Relaxed surfaces of Co5Ni4 (I4/mmm)

Miller indices refer to the conventional cell with roughly a = 7.5 Å, c = 3.5 Å. A slab's termination, or an adsorbate's site, needn't be the most stable one. Unless it was free, the lattice is the bulk crystal's, which may come from another functional.

A (301) slab (30 Co and 24 Ni atoms, net moment 73.2 μB), relaxed in r2SCAN:
54
Lattice="7.3682 0 0 3.6841 6.4309 0 0 0 24.0952" pbc="T T F"
Ni 1.213 0.674 7.018
Ni 6.155 0.674 7.018
Ni 7.368 2.797 7.033
Ni 3.684 4.984 6.993
Co 3.684 0.669 7.075
Co 2.448 2.824 7.064
Co 4.92 2.824 7.064
Co 6.133 4.971 7.081
Co 8.603 4.971 7.081
Co 2.466 1.402 9.002
Co 4.902 1.402 9.002
Ni 7.368 1.402 9.026
Co 3.684 3.547 8.993
Ni 6.139 3.548 9.023
Ni 8.597 3.548 9.023
Co 4.911 5.689 8.998
Ni 7.368 5.695 9.04
Co 9.826 5.689 8.998
Ni 2.457 0.004 11.039
Ni 4.911 0.004 11.039
Ni 3.684 2.144 11.033
Co 4.911 4.294 11.041
Ni 7.368 4.292 11.041
Co 9.826 4.294 11.041
Co 7.368 0.008 11.057
Co 6.149 2.145 11.058
Co 8.588 2.145 11.058
Co 1.22 0.735 13.038
Co 6.149 0.735 13.038
Co 7.368 2.872 13.039
Ni 3.684 0.736 13.062
Ni 2.457 2.876 13.057
Ni 4.911 2.876 13.057
Ni 3.684 5.019 13.054
Co 6.142 5.017 13.054
Co 8.595 5.017 13.054
Co 2.466 1.479 15.093
Co 4.902 1.479 15.093
Ni 7.368 1.479 15.07
Ni 3.684 3.616 15.056
Co 6.142 3.622 15.097
Co 8.595 3.622 15.097
Ni 4.913 5.763 15.072
Co 7.368 5.764 15.103
Ni 9.823 5.763 15.072
Co 2.448 0.056 17.031
Co 4.92 0.056 17.031
Co 3.684 2.211 17.02
Co 4.919 4.34 17.014
Co 9.817 4.34 17.014
Ni 7.368 0.083 17.063
Ni 6.155 2.206 17.077
Ni 8.581 2.206 17.077
Ni 7.368 4.327 17.102

A (110) slab (10 Co and 8 Ni atoms, net moment 24.9 μB), relaxed in r2SCAN:
18
Lattice="3.514 0 0 1.757 5.2101 0 0 0 22.7071" pbc="T T F"
Co 1.757 0 7.043
Ni 3.514 1.744 7.054
Ni 1.757 3.466 7.054
Co 0 0 8.732
Co 1.757 1.733 8.733
Co 3.514 3.477 8.733
Co 1.757 0 10.489
Ni 3.514 1.735 10.482
Ni 1.757 3.475 10.482
Co 0 0 12.218
Ni 1.757 1.735 12.225
Ni 3.514 3.475 12.225
Co 1.757 0 13.975
Co 3.514 1.733 13.974
Co 1.757 3.477 13.974
Co 0 0 15.664
Ni 1.757 1.744 15.653
Ni 3.514 3.466 15.653

A (411) slab (35 Co and 28 Ni atoms, net moment 84.8 μB), relaxed in r2SCAN:
63
Lattice="7.4114 0 0 1.1634 8.0799 0 0 0 24.6437" pbc="T T F"
Ni 1.222 2.02 7.08
Ni 3.689 2.023 7.07
Co 6.166 2.042 7.146
Co 0.003 0.008 7.629
Co 2.456 0.028 7.619
Co 4.931 0.004 7.628
Co 2.387 6.031 8.138
Ni 4.884 6.028 8.096
Ni 7.339 6.022 8.083
Ni 1.185 3.967 8.552
Co 3.662 3.952 8.558
Ni 6.122 3.986 8.558
Co 2.445 1.909 9.124
Co 4.916 1.894 9.136
Co 7.387 1.896 9.145
Ni 2.386 7.917 9.694
Ni 4.854 7.908 9.681
Co 7.334 7.909 9.673
Co 1.157 5.847 10.175
Ni 3.631 5.841 10.184
Ni 6.099 5.847 10.198
Co 2.403 3.793 10.709
Co 4.871 3.781 10.704
Co 7.352 3.793 10.711
Ni 1.196 1.717 11.265
Co 3.66 1.718 11.263
Ni 6.132 1.713 11.266
Ni 1.139 7.728 11.808
Ni 3.607 7.729 11.805
Co 6.077 7.721 11.827
Co 2.383 5.662 12.317
Co 4.856 5.666 12.327
Co 7.325 5.664 12.322
Co 1.162 3.608 12.817
Ni 3.632 3.6 12.839
Ni 6.1 3.6 12.836
Co 2.416 1.531 13.381
Ni 4.88 1.532 13.378
Ni 7.356 1.536 13.378
Co 2.368 7.547 13.94
Co 4.836 7.536 13.935
Co 7.298 7.536 13.933
Ni 1.14 5.482 14.446
Ni 3.608 5.488 14.46
Co 6.082 5.482 14.469
Ni 2.385 3.421 14.962
Ni 4.853 3.412 14.95
Co 7.316 3.42 14.97
Co 3.631 1.34 15.519
Co 1.159 1.355 15.507
Co 6.1 1.352 15.499
Ni 1.117 7.343 16.086
Co 3.577 7.376 16.086
Ni 6.054 7.361 16.092
Ni 2.355 5.301 16.548
Co 4.852 5.298 16.506
Ni 7.312 5.307 16.56
Co 1.145 3.245 17.016
Co 3.619 3.221 17.025
Co 6.073 3.241 17.015
Co 7.321 1.207 17.498
Ni 2.386 1.226 17.574
Ni 4.854 1.229 17.564

A (211) slab (25 Co and 20 Ni atoms, net moment 60.4 μB), relaxed in r2SCAN:
45
Lattice="5.4984 0 0 -1.6844 7.2175 0 0 0 25.2411" pbc="T T F"
Ni 2.172 1.746 7.09
Ni 1.066 6.574 7.085
Co 1.593 4.169 7.15
Co 0.575 0.105 7.871
Co -0.003 2.525 7.885
Co -0.553 4.934 7.877
Ni 3.298 3.271 8.549
Ni 3.856 0.888 8.56
Co 2.725 5.692 8.58
Ni 1.651 1.642 9.411
Ni 1.09 4.049 9.441
Co 0.517 6.444 9.407
Co 5.494 0.006 10.208
Co -0.56 2.403 10.225
Co 4.374 4.81 10.209
Co 3.307 0.773 11.02
Ni 2.734 3.176 11.016
Ni 2.176 5.58 11.022
Co 1.079 1.532 11.817
Ni 0.527 3.944 11.826
Ni -0.038 6.346 11.821
Co 4.375 2.304 12.621
Co 3.816 4.704 12.628
Co 3.251 7.122 12.613
Ni 2.726 0.665 13.415
Co 2.173 3.076 13.424
Ni 1.606 5.48 13.42
Ni 0.519 1.432 14.225
Co -0.055 3.836 14.221
Ni -0.608 6.246 14.219
Co 3.813 2.205 15.016
Co 3.257 4.602 15.033
Co 2.692 7.016 15.033
Ni 2.163 0.56 15.8
Ni 1.601 2.966 15.83
Co 1.052 5.382 15.834
Ni -0.046 1.337 16.692
Ni -0.604 3.72 16.681
Co -1.157 6.134 16.661
Co 3.255 2.084 17.356
Co 2.678 4.503 17.37
Co 2.121 6.892 17.364
Co 1.659 0.44 18.091
Ni 1.08 2.863 18.151
Ni 0.502 5.252 18.156

A (101) slab (20 Co and 16 Ni atoms, net moment 49.1 μB), relaxed in r2SCAN with the first 12 atoms held:
36
Lattice="5.4984 0 0 0.5615 5.4696 0 0 0 25.6488" pbc="T T F"
Co 4.937 1.14 11.235
Ni 3.29 2.969 11.237
Co 1.638 4.795 11.235
Ni 2.728 0.812 12.295
Ni 1.086 2.631 12.295
Co 4.937 4.456 12.295
Ni 0.524 0.473 13.354
Co 4.375 2.303 13.355
Co 2.738 4.117 13.355
Co 3.814 0.126 14.407
Ni 2.167 1.956 14.409
Co 0.515 3.781 14.407
Co 4.414 0.702 7.122
Ni 2.749 2.482 7.097
Co 1.149 4.319 7.122
Co 2.211 0.338 8.044
Co 0.562 2.165 8.044
Ni 4.409 3.979 7.974
Co 0 0 9.122
Ni 3.865 1.842 9.127
Ni 2.227 3.657 9.127
Ni 1.644 1.484 10.175
Co 5.501 3.317 10.165
Co 3.861 5.134 10.165
Ni 5.462 1.621 15.482
Co 3.81 3.439 15.497
Ni 2.17 5.268 15.482
Co 3.242 1.285 16.514
Co 1.609 3.094 16.514
Ni 5.457 4.925 16.525
Ni 1.033 0.933 17.634
Co 4.897 2.781 17.626
Co 3.266 4.587 17.626
Ni 4.344 0.609 18.545
Co 2.691 2.428 18.495
Ni 1.05 4.26 18.545

A (001) slab (30 Co and 24 Ni atoms, net moment 74.2 μB), relaxed in r2SCAN:
54
Lattice="7.3682 0 0 0 7.3682 0 0 0 22.8051" pbc="T T F"
Co 0 0 7.021
Co 2.44 2.44 7.036
Co 4.928 2.44 7.036
Co 2.44 4.928 7.036
Co 4.928 4.928 7.036
Ni 2.458 0 7.055
Ni 4.91 0 7.055
Ni 0 2.458 7.055
Ni 0 4.91 7.055
Ni 3.684 1.236 8.746
Ni 1.236 3.684 8.746
Ni 6.133 3.684 8.746
Ni 3.684 6.133 8.746
Co 1.218 1.218 8.761
Co 6.151 1.218 8.761
Co 3.684 3.684 8.751
Co 1.218 6.151 8.761
Co 6.151 6.151 8.761
Co 0 0 10.528
Ni 2.461 0 10.522
Ni 4.907 0 10.522
Ni 0 2.461 10.522
Co 2.465 2.465 10.522
Co 4.903 2.465 10.522
Ni 0 4.907 10.522
Co 2.465 4.903 10.522
Co 4.903 4.903 10.522
Co 1.219 1.219 12.283
Ni 3.684 1.223 12.283
Co 6.149 1.219 12.283
Ni 1.223 3.684 12.283
Co 3.684 3.684 12.277
Ni 6.145 3.684 12.283
Co 1.219 6.149 12.283
Ni 3.684 6.145 12.283
Co 6.149 6.149 12.283
Co 2.466 2.466 14.044
Co 4.902 2.466 14.044
Co 2.466 4.902 14.044
Co 4.902 4.902 14.044
Co 0 0 14.054
Ni 2.449 0 14.059
Ni 4.92 0 14.059
Ni 0 2.449 14.059
Ni 0 4.92 14.059
Ni 3.684 1.226 15.75
Ni 1.226 3.684 15.75
Ni 6.142 3.684 15.75
Ni 3.684 6.142 15.75
Co 1.244 1.244 15.769
Co 6.124 1.244 15.769
Co 3.684 3.684 15.784
Co 1.244 6.124 15.769
Co 6.124 6.124 15.769

A (100) slab (15 Co and 12 Ni atoms, net moment 37 μB), relaxed in r2SCAN:
27
Lattice="3.514 0 0 0 7.3682 0 0 0 23.8392" pbc="T T F"
Ni 0 0 7.079
Co 0 2.476 7.147
Co 0 4.892 7.147
Ni 1.757 1.205 8.171
Co 1.757 3.684 8.194
Ni 1.757 6.163 8.171
Ni 0 0 9.475
Co 0 2.446 9.47
Co 0 4.922 9.47
Co 1.757 1.23 10.695
Ni 1.757 3.684 10.696
Co 1.757 6.138 10.695
Co 0 0 11.92
Ni 0 2.46 11.92
Ni 0 4.908 11.92
Co 1.757 1.23 13.144
Ni 1.757 3.684 13.143
Co 1.757 6.138 13.144
Ni 0 0 14.364
Co 0 2.446 14.37
Co 0 4.922 14.37
Co 1.757 3.684 15.645
Ni 1.757 1.205 15.669
Ni 1.757 6.163 15.669
Co 0 2.476 16.693
Co 0 4.892 16.693
Ni 0 0 16.76

A (321) slab (30 Co and 24 Ni atoms, net moment 73.6 μB), relaxed in r2SCAN with the first 24 atoms held:
54
Lattice="5.4984 0 0 2.6911 9.8205 0 0 0 25.2029" pbc="T T F"
Co 4.375 2.823 10.545
Ni 7.104 6.097 10.543
Ni 4.338 9.369 10.547
Co 4.937 0.494 11.127
Co 2.176 3.766 11.135
Ni 4.9 7.038 11.133
Ni 2.728 1.429 11.724
Co 5.452 4.702 11.721
Co 2.691 7.973 11.73
Ni 6.023 2.371 12.313
Co 3.253 5.645 12.312
Ni 5.981 8.919 12.31
Ni 1.086 0.04 12.899
Co 3.814 3.317 12.893
Co 6.552 6.588 12.902
Co 4.375 0.975 13.496
Ni 1.605 4.252 13.49
Co 4.329 7.525 13.488
Ni 2.167 1.921 14.076
Ni 4.9 5.194 14.08
Co 7.628 8.468 14.078
Ni 5.461 2.863 14.666
Co 2.691 6.139 14.66
Co 5.429 9.411 14.668
Ni 3.837 0.491 7.118
Ni 1.628 1.334 7.672
Co 7.071 7.992 7.734
Co 4.962 2.316 8.277
Ni 2.157 5.629 8.254
Co 4.916 8.889 8.257
Ni 2.719 3.286 8.776
Ni 5.478 6.538 8.78
Co 2.686 9.797 8.77
Ni 6.022 4.234 9.324
Co 3.269 7.477 9.339
Co 3.285 0.95 9.351
Co 3.822 5.139 9.91
Co 1.102 1.909 9.957
Ni 6.543 8.428 9.976
Co 0.512 0.5 15.258
Co 3.251 3.816 15.257
Ni 5.953 7.088 15.304
Co 3.812 1.483 15.854
Ni 6.503 4.763 15.879
Ni 3.78 8.01 15.881
Co 1.595 2.417 16.45
Ni 4.337 5.695 16.443
Co 7.076 8.982 16.451
Co 2.157 6.586 16.886
Ni 2.16 0.08 16.956
Co 4.876 3.34 16.971
Ni 5.496 1.063 17.548
Co 2.704 4.256 17.464
Co 3.259 1.942 18.044

A (101) slab (20 Co and 16 Ni atoms, net moment 49 μB), relaxed in r2SCAN:
36
Lattice="5.4984 0 0 0.5615 5.4696 0 0 0 25.655" pbc="T T F"
Co 2.205 0.335 7.138
Co 0.559 2.159 7.138
Ni 4.403 3.974 7.101
Ni 3.85 1.827 8.023
Ni 2.211 3.643 8.023
Co 6.04 5.452 8.012
Ni 1.65 1.489 9.143
Co 5.51 3.323 9.137
Co 3.868 5.142 9.137
Co 4.937 1.14 10.163
Ni 3.292 2.972 10.178
Co 1.638 4.794 10.163
Ni 2.728 0.814 11.245
Ni 1.088 2.631 11.245
Co 4.936 4.455 11.258
Ni 0.526 0.474 12.292
Co 4.374 2.305 12.297
Co 2.74 4.116 12.297
Co 3.815 0.124 13.358
Ni 2.166 1.955 13.363
Co 0.513 3.782 13.358
Ni 5.461 1.615 14.41
Co 3.815 3.443 14.397
Ni 2.165 5.268 14.41
Co 3.253 1.289 15.492
Co 1.615 3.104 15.492
Ni 5.459 4.927 15.477
Ni 1.041 0.94 16.512
Co 4.883 2.757 16.518
Co 3.241 4.575 16.518
Ni 4.34 0.602 17.632
Co 2.711 2.447 17.643
Ni 1.042 4.256 17.632
Co 2.132 0.27 18.517
Co 0.486 2.094 18.517
Ni 4.348 3.925 18.554

A (321) slab (30 Co and 24 Ni atoms, net moment 74.2 μB), relaxed in r2SCAN:
54
Lattice="5.4984 0 0 2.6911 9.8205 0 0 0 24.0334" pbc="T T F"
Ni 3.28 2.828 7.13
Co 5.993 6.076 7.145
Co 3.203 9.369 7.169
Ni 3.818 0.493 7.621
Ni 1.066 3.745 7.635
Co 3.815 7.075 7.654
Ni 1.645 1.433 8.169
Co 4.357 4.692 8.181
Co 7.092 7.956 8.186
Co 4.947 2.338 8.749
Ni 2.195 5.598 8.697
Co 4.915 8.89 8.728
Co 5.492 0.05 9.366
Ni 2.721 3.301 9.374
Ni 5.459 6.557 9.368
Ni 6.017 4.213 9.948
Co 3.251 7.498 9.936
Co 3.291 0.955 9.957
Co 3.814 5.157 10.546
Ni 6.547 8.438 10.548
Co 1.068 1.886 10.573
Co 4.375 2.813 11.123
Ni 7.115 6.089 11.106
Ni 4.341 9.368 11.126
Co 4.933 0.495 11.727
Co 2.177 3.766 11.746
Ni 4.91 7.039 11.71
Ni 2.718 1.428 12.324
Co 5.451 4.701 12.288
Co 2.695 7.973 12.307
Ni 6.012 2.378 12.927
Co 3.253 5.655 12.91
Ni 5.978 8.92 12.908
Ni 1.081 0.03 13.485
Co 3.814 3.311 13.488
Co 6.56 6.581 13.461
Co 4.377 0.97 14.097
Ni 1.611 4.254 14.086
Co 4.337 7.513 14.077
Ni 2.169 1.911 14.666
Ni 4.907 5.166 14.66
Co 7.635 8.418 14.668
Ni 5.433 2.869 15.337
Co 2.681 6.13 15.284
Co 5.404 9.398 15.306
Co 0.537 0.512 15.847
Co 3.271 3.776 15.852
Ni 5.983 7.035 15.864
Co 3.813 1.393 16.379
Ni 6.562 4.722 16.399
Ni 3.81 7.975 16.412
Co 1.635 2.391 16.889
Ni 4.348 5.64 16.903
Co 7.116 8.919 16.865
